Relaxed structures: Sr2TeI2

In Sr2TeI2, every Te atom was replaced by S or Se. Each began in the structure of Sr2TeI2, and the atoms and the lattice relaxed within its symmetry.

Sr2TeI2 (R-3m), relaxed in rVV10 (Quantum ESPRESSO):
{"group": "R-3m", "cell": {"a": 4.749, "c": 32.22}, "sites": [["I", "6c", 0, 0, 0.2162], ["Sr", "6c", 0, 0, 0.3938], ["Te", "3a", 0, 0, 0]]}

Sr2TeI2 (R-3m), relaxed in PBEsol+D3(BJ) (our DFT code):
{"group": "R-3m", "cell": {"a": 4.605, "c": 31.303}, "sites": [["I", "6c", 0, 0, 0.2152], ["Sr", "6c", 0, 0, 0.3939], ["Te", "3a", 0, 0, 0]]}

Sr2TeI2 (R-3m), relaxed in BEEF-vdW (VASP):
{"group": "R-3m", "cell": {"a": 4.828, "c": 33.907}, "sites": [["I", "6c", 0, 0, 0.2219], ["Sr", "6c", 0, 0, 0.391], ["Te", "3a", 0, 0, 0]]}

Sr2TeI2 (R-3m), relaxed in LDA (SIESTA):
{"group": "R-3m", "cell": {"a": 4.621, "c": 31.338}, "sites": [["I", "6c", 0, 0, 0.2156], ["Sr", "6c", 0, 0, 0.3939], ["Te", "3a", 0, 0, 0]]}

Sr2SI2 (R-3m), relaxed in rVV10 (Quantum ESPRESSO):
{"group": "R-3m", "cell": {"a": 4.474, "c": 31.839}, "sites": [["I", "6c", 0, 0, 0.2183], ["S", "3a", 0, 0, 0], ["Sr", "6c", 0, 0, 0.3863]]}

Sr2SI2 (R-3m), relaxed in r2SCAN+D3(BJ) (our DFT code):
{"group": "R-3m", "cell": {"a": 4.464, "c": 32.099}, "sites": [["I", "6c", 0, 0, 0.2204], ["S", "3a", 0, 0, 0], ["Sr", "6c", 0, 0, 0.3855]]}

Sr2SI2 (R-3m), relaxed in PBEsol+D3(BJ) (our DFT code):
{"group": "R-3m", "cell": {"a": 4.347, "c": 30.916}, "sites": [["I", "6c", 0, 0, 0.2169], ["S", "3a", 0, 0, 0], ["Sr", "6c", 0, 0, 0.3867]]}

Sr2SI2 (R-3m), relaxed in BEEF-vdW (VASP):
{"group": "R-3m", "cell": {"a": 4.548, "c": 33.403}, "sites": [["I", "6c", 0, 0, 0.2236], ["S", "3a", 0, 0, 0], ["Sr", "6c", 0, 0, 0.3841]]}

Sr2SI2 (R-3m), relaxed in LDA (SIESTA):
{"group": "R-3m", "cell": {"a": 4.363, "c": 30.999}, "sites": [["I", "6c", 0, 0, 0.2174], ["S", "3a", 0, 0, 0], ["Sr", "6c", 0, 0, 0.3866]]}

Sr2SeI2 (R-3m), relaxed in rVV10 (Quantum ESPRESSO):
{"group": "R-3m", "cell": {"a": 4.575, "c": 31.976}, "sites": [["I", "6c", 0, 0, 0.2176], ["Se", "3a", 0, 0, 0], ["Sr", "6c", 0, 0, 0.3889]]}

Sr2SeI2 (R-3m), relaxed in r2SCAN+D3(BJ) (our DFT code):
{"group": "R-3m", "cell": {"a": 4.559, "c": 32.263}, "sites": [["I", "6c", 0, 0, 0.2198], ["Se", "3a", 0, 0, 0], ["Sr", "6c", 0, 0, 0.3879]]}

Sr2SeI2 (R-3m), relaxed in PBEsol+D3(BJ) (our DFT code):
{"group": "R-3m", "cell": {"a": 4.439, "c": 31.059}, "sites": [["I", "6c", 0, 0, 0.2164], ["Se", "3a", 0, 0, 0], ["Sr", "6c", 0, 0, 0.3892]]}

Sr2SeI2 (R-3m), relaxed in BEEF-vdW (VASP):
{"group": "R-3m", "cell": {"a": 4.654, "c": 33.567}, "sites": [["I", "6c", 0, 0, 0.223], ["Se", "3a", 0, 0, 0], ["Sr", "6c", 0, 0, 0.3866]]}

Sr2SeI2 (R-3m), relaxed in LDA (SIESTA):
{"group": "R-3m", "cell": {"a": 4.455, "c": 31.137}, "sites": [["I", "6c", 0, 0, 0.2167], ["Se", "3a", 0, 0, 0], ["Sr", "6c", 0, 0, 0.3891]]}

Sr2SeI2 (R-3m), held on the lattice of Sr2TeI2, relaxed in HSE06+D3 (VASP):
{"group": "R-3m", "cell": {"a": 4.753, "c": 32.938}, "sites": [["I", "6c", 0, 0, 0.2262], ["Se", "3a", 0, 0, 0], ["Sr", "6c", 0, 0, 0.3856]]}

Sr2SeI2 (R-3m), held on the lattice of Sr2TeI2, relaxed in rVV10 (Quantum ESPRESSO):
{"group": "R-3m", "cell": {"a": 4.749, "c": 32.22}, "sites": [["I", "6c", 0, 0, 0.2214], ["Se", "3a", 0, 0, 0], ["Sr", "6c", 0, 0, 0.3877]]}

Sr2SeI2 (R-3m), held on the lattice of Sr2TeI2, relaxed in r2SCAN+D3(BJ) (our DFT code):
{"group": "R-3m", "cell": {"a": 4.732, "c": 32.57}, "sites": [["I", "6c", 0, 0, 0.2242], ["Se", "3a", 0, 0, 0], ["Sr", "6c", 0, 0, 0.3863]]}

Sr2SeI2 (R-3m), held on the lattice of Sr2TeI2, relaxed in PBEsol+D3(BJ) (our DFT code):
{"group": "R-3m", "cell": {"a": 4.605, "c": 31.305}, "sites": [["I", "6c", 0, 0, 0.2202], ["Se", "3a", 0, 0, 0], ["Sr", "6c", 0, 0, 0.3879]]}

Sr2SeI2 (R-3m), held on the lattice of Sr2TeI2, relaxed in BEEF-vdW (VASP):
{"group": "R-3m", "cell": {"a": 4.828, "c": 33.904}, "sites": [["I", "6c", 0, 0, 0.2272], ["Se", "3a", 0, 0, 0], ["Sr", "6c", 0, 0, 0.3852]]}

Sr2SeI2 (R-3m), held on the lattice of Sr2TeI2, relaxed in LDA (SIESTA):
{"group": "R-3m", "cell": {"a": 4.621, "c": 31.339}, "sites": [["I", "6c", 0, 0, 0.2208], ["Se", "3a", 0, 0, 0], ["Sr", "6c", 0, 0, 0.3877]]}
